Relaxed structures from a DFT study of these cases:
- tetrakis(dimethylamido)hafnium adsorbed on a full inhibitor layer of butylphosphonic acid (bound by BuPO3H2 + OH* → PC4H10O3* + H2O; 0.7 per nm²) on methylated amorphous SiO2 (a model of SiOCH), with 2.8 Si-CH3 and 1.4 OH per nm²
- the reaction [C4H9O3P]H* + Hf(NMe2)4 → [C4H9O3P]Hf(NMe2)3* + HNMe2 (Hf(NMe2)4 = tetrakis(dimethylamido)hafnium) at a full inhibitor layer of butylphosphonic acid (bound by BuPO3H2 + OH* → PC4H10O3* + H2O; 0.7 per nm²) on methylated amorphous SiO2 (a model of SiOCH), with 2.8 Si-CH3 and 1.4 OH per nm²
- the reaction O-H* + Hf(NMe2)4 → O-Hf(NMe2)3* + HNMe2 (Hf(NMe2)4 = tetrakis(dimethylamido)hafnium) at a full inhibitor layer of butylphosphonic acid (bound by BuPO3H2 + OH* → PC4H10O3* + H2O; 0.7 per nm²) on methylated amorphous SiO2 (a model of SiOCH), with 2.8 Si-CH3 and 1.4 OH per nm²

They can include metastable forms and reference structures, such as a clean host or a free molecule. Learned potentials proposed many of the starting structures, and made any amorphous part.

A slab (C16H53HfN4O58PSi29), relaxed in r2SCAN+rVV10 with the first 34 atoms held:
162
Lattice="12.0481 0 0 -0.1842 12.0409 0 0 0 30" pbc="T T F"
H 6.495 8.504 6
H 1.397 2.37 6.221
H 5.891 4.253 6.189
H 11.44 11.547 6.236
O 0.269 11.591 6.618
O 0.771 2.226 6.933
O 8.161 3.645 7.092
H 10.633 4.226 7.212
Si 6.606 3.958 7.436
Si 6.571 8.685 7.449
Si 0.771 0.764 7.654
O 7.192 10.182 7.744
H 2.94 4.14 7.884
Si 9.444 3.98 8.027
O 5.941 2.668 8.148
O 7.549 7.546 8.092
O 5.076 8.57 8.086
O 2.237 0.405 8.21
O 6.488 5.182 8.481
O 9.145 0.083 8.704
O 11.695 0.874 8.784
O 9.067 5.368 8.81
O 3.884 10.753 8.875
O 9.703 2.679 8.951
Si 7.654 6.183 8.968
Si 7.948 10.878 9.001
Si 3.326 0.06 9.346
Si 10.2 1.178 9.301
Si 4.285 9.267 9.312
O 8.806 9.659 9.647
O 2.968 8.441 9.835
O 6.863 11.426 10.101
O 5.329 9.28 10.562
O 2.308 11.819 10.685
Si 3.015 4.301 9.331
O 3.007 5.895 9.473
O 4.473 1.165 9.663
Si 5.368 2.515 9.671
O 4.383 3.746 9.99
O 1.799 3.604 10.151
O 7.31 6.463 10.516
Si 2.848 7.025 10.587
O 6.537 2.628 10.815
O 10.332 1.089 10.904
Si 9.2 9.487 11.215
O 1.411 6.79 11.31
O 10.673 10.045 11.486
O 11.729 3.264 11.553
O 4.137 7.033 11.585
Si 1.301 3.316 11.667
O 9.024 7.971 11.718
Si 7.089 11.472 11.715
Si 10.472 2.331 11.933
O 9.046 3.154 11.879
Si 7.68 7.094 11.95
Si 4.974 8.401 11.917
Si 7.581 2.412 12.042
Si 2.009 0.293 12.131
O 7.943 0.848 12.058
O 8.166 10.35 12.098
O 1.967 1.926 12.204
O 0.326 11.818 12.358
O 6.415 7.965 12.513
O 1.695 4.567 12.653
O 5.854 11.292 12.739
Si 1.163 6.114 12.772
Si 11.437 10.593 12.798
O 3.995 9.253 12.869
O 8.005 5.968 13.034
O 2.763 11.624 13.24
O 0.249 9.319 13.288
O 10.774 1.803 13.42
O 11.707 6.105 13.391
O 7.082 2.758 13.546
H 9.207 3.909 13.732
O 1.93 7.161 13.764
Si 3.361 10.287 13.948
O 10.412 11.227 13.906
Si 1.134 8.477 14.356
Si 5.951 11.262 14.406
Si 10.319 0.687 14.496
H 3.784 2.587 14.556
O 9.183 4.296 14.617
Si 8.503 5.784 14.575
H 7.023 9.116 14.67
H 8.252 10.374 14.728
O 8.779 0.997 14.831
O 2.268 9.5 14.845
O 6.23 0.736 14.939
Si 7.388 1.866 14.92
H 1.303 2.574 14.895
Si 11.294 6.481 14.96
O 9.707 6.832 14.953
C 7.24 10.122 15.032
O 4.52 10.735 14.952
H 2.063 1.003 15.104
H 2.833 4.73 15.367
H 6.239 5.472 15.431
O 0.065 7.853 15.406
C 1.972 2 15.546
C 3.362 2.635 15.565
C 7.107 6.059 15.732
H 6.82 7.112 15.713
O 11.189 0.896 15.834
H 11.334 4.195 15.861
C 3.375 4.076 16.055
H 4.393 4.463 16.128
C 11.774 5.154 16.135
H 7.184 10.114 16.123
H 4.012 2.018 16.195
H 0.812 5.053 16.16
C 7.279 2.766 16.511
H 6.364 3.354 16.581
H 9.27 8.955 16.605
H 8.136 3.407 16.697
H 9.904 10.613 16.705
H 7.362 5.802 16.761
O 0.621 11.231 16.827
C 1.343 1.866 16.937
P 0.139 0.543 17.02
H 2.925 4.173 17.046
H 11.449 5.41 17.147
H 11.537 8.982 17.234
H 2.52 9.548 17.174
H 7.24 2.004 17.294
H 0.872 2.792 17.276
C 9.671 9.718 17.28
H 2.371 7.813 17.513
H 2.096 1.59 17.681
C 2.582 8.801 17.963
N 10.876 9.241 17.965
H 8.907 9.972 18.016
H 10.05 7.283 18.113
O 11.438 0.485 18.334
H 3.627 8.764 18.314
C 10.579 8.022 18.729
N 1.672 9.112 19.041
H 3.898 0.765 19.08
H 11.51 7.593 19.096
Hf 0.425 10.747 19.098
H 3.565 11.04 19.176
H 9.952 8.274 19.584
C 3.283 11.973 19.666
N 2.032 0.038 19.776
H 1.713 7.148 19.839
H 2.016 2.16 19.927
H 9.494 10.784 19.916
C 1.857 8.198 20.147
C 1.66 1.26 20.458
H 0.575 1.337 20.55
H 2.875 8.265 20.563
H 3.772 12.004 20.653
N 11.379 10.607 20.817
C 9.942 10.708 20.908
H 1.149 8.405 20.952
H 9.494 9.843 21.423
H 2.095 1.301 21.469
H 9.638 11.605 21.469
C -0.059 10.631 22.131
H 1.03 10.645 22.05
H 11.703 9.751 22.728
H 11.683 11.522 22.7

A slab (C14H46HfN3O58PSi29), relaxed in r2SCAN+rVV10 with the first 34 atoms held:
152
Lattice="12.0481 0 0 -0.1842 12.0409 0 0 0 30" pbc="T T F"
H 6.495 8.504 6
H 1.397 2.37 6.221
H 5.891 4.253 6.189
H 11.44 11.547 6.236
O 0.269 11.591 6.618
O 0.771 2.226 6.933
O 8.161 3.645 7.092
H 10.633 4.226 7.212
Si 6.606 3.958 7.436
Si 6.571 8.685 7.449
Si 0.771 0.764 7.654
O 7.192 10.182 7.744
H 2.94 4.14 7.884
Si 9.444 3.98 8.027
O 5.941 2.668 8.148
O 7.549 7.546 8.092
O 5.076 8.57 8.086
O 2.237 0.405 8.21
O 6.488 5.182 8.481
O 9.145 0.083 8.704
O 11.695 0.874 8.784
O 9.067 5.368 8.81
O 3.884 10.753 8.875
O 9.703 2.679 8.951
Si 7.654 6.183 8.968
Si 7.948 10.878 9.001
Si 3.326 0.06 9.346
Si 10.2 1.178 9.301
Si 4.285 9.267 9.312
O 8.806 9.659 9.647
O 2.968 8.441 9.835
O 6.863 11.426 10.101
O 5.329 9.28 10.562
O 2.308 11.819 10.685
Si 3.014 4.3 9.331
O 3 5.894 9.477
O 4.471 1.165 9.663
Si 5.365 2.516 9.668
O 4.384 3.748 9.989
O 1.803 3.593 10.148
O 7.295 6.47 10.509
Si 2.846 7.026 10.589
O 6.536 2.628 10.806
O 10.329 1.092 10.904
Si 9.196 9.484 11.22
O 1.409 6.794 11.311
O 11.731 3.266 11.545
O 10.666 10.037 11.517
O 4.135 7.034 11.586
Si 1.304 3.313 11.665
O 9.013 7.967 11.719
Si 7.089 11.475 11.715
Si 10.467 2.342 11.921
O 9.04 3.162 11.87
Si 7.666 7.092 11.945
Si 4.971 8.402 11.918
Si 7.577 2.417 12.033
Si 2.002 0.288 12.132
O 7.942 0.853 12.056
O 8.164 10.352 12.101
O 1.969 1.924 12.21
O 0.309 11.835 12.346
O 6.41 7.97 12.518
O 1.698 4.566 12.648
O 5.857 11.295 12.742
Si 1.158 6.111 12.771
Si 11.439 10.605 12.817
O 3.992 9.256 12.866
O 7.97 5.942 13.011
O 0.275 9.354 13.312
O 2.733 11.604 13.252
O 10.761 1.827 13.415
O 11.698 6.088 13.374
O 7.061 2.763 13.531
H 9.219 3.911 13.74
O 1.917 7.153 13.771
O 10.421 11.255 13.931
Si 3.353 10.272 13.959
Si 1.131 8.472 14.378
Si 5.952 11.267 14.409
Si 10.296 0.718 14.488
H 3.843 2.788 14.636
O 9.138 4.288 14.626
Si 8.472 5.782 14.554
H 7.048 9.133 14.693
H 8.264 10.401 14.742
O 8.759 1.019 14.826
O 6.212 0.745 14.938
Si 7.362 1.883 14.91
H 1.362 2.612 14.909
Si 11.26 6.485 14.934
O 9.675 6.84 14.882
O 2.296 9.459 14.872
O 4.52 10.737 14.949
C 7.254 10.143 15.049
H 2.217 1.084 15.067
H 6.204 5.508 15.416
O 0.028 7.846 15.384
C 2.051 2.051 15.549
H 2.731 4.833 15.486
C 3.394 2.774 15.634
H 11.391 4.166 15.734
C 7.084 6.078 15.717
H 6.817 7.138 15.701
O 11.149 0.995 15.842
C 11.677 5.143 16.123
H 7.205 10.141 16.141
C 3.3 4.197 16.168
H 4.068 2.179 16.26
H 4.286 4.651 16.28
H 0.697 5.151 16.34
O 0.622 11.217 16.439
C 7.24 2.791 16.497
H 6.352 3.422 16.532
H 8.118 3.396 16.706
H 7.337 5.818 16.746
H 10.137 9.488 16.674
P 0.182 0.499 16.878
C 1.395 1.813 16.913
H 3.657 9.044 17.006
H 2.819 4.235 17.149
H 11.148 5.302 17.067
H 2.268 7.037 17.129
H 7.139 2.037 17.281
H 0.914 2.711 17.309
H 9.56 7.933 17.26
C 9.772 8.967 17.567
H 2.14 1.496 17.652
H 3.121 10.525 17.791
C 3.154 9.434 17.9
H 8.816 9.429 17.858
C 1.846 7.445 18.063
N 1.822 8.886 18.05
O 11.616 0.233 18.234
H 0.837 7.048 18.181
Hf 0.307 10.198 18.404
N 10.737 9.026 18.645
H 3.79 9.206 18.77
H 2.47 7.053 18.885
H 10.142 7.246 19.609
C 10.287 8.316 19.82
H 9.327 8.707 20.188
N 0.913 10.675 20.294
H 11.894 0.317 20.516
H 2.249 9.07 20.533
H 11.02 8.406 20.623
C 1.869 9.927 21.088
C 0.389 11.78 21.081
H 1.378 0.418 21.401
H 2.724 10.552 21.389
H 1.407 9.556 22.015
H -0.097 11.41 21.996
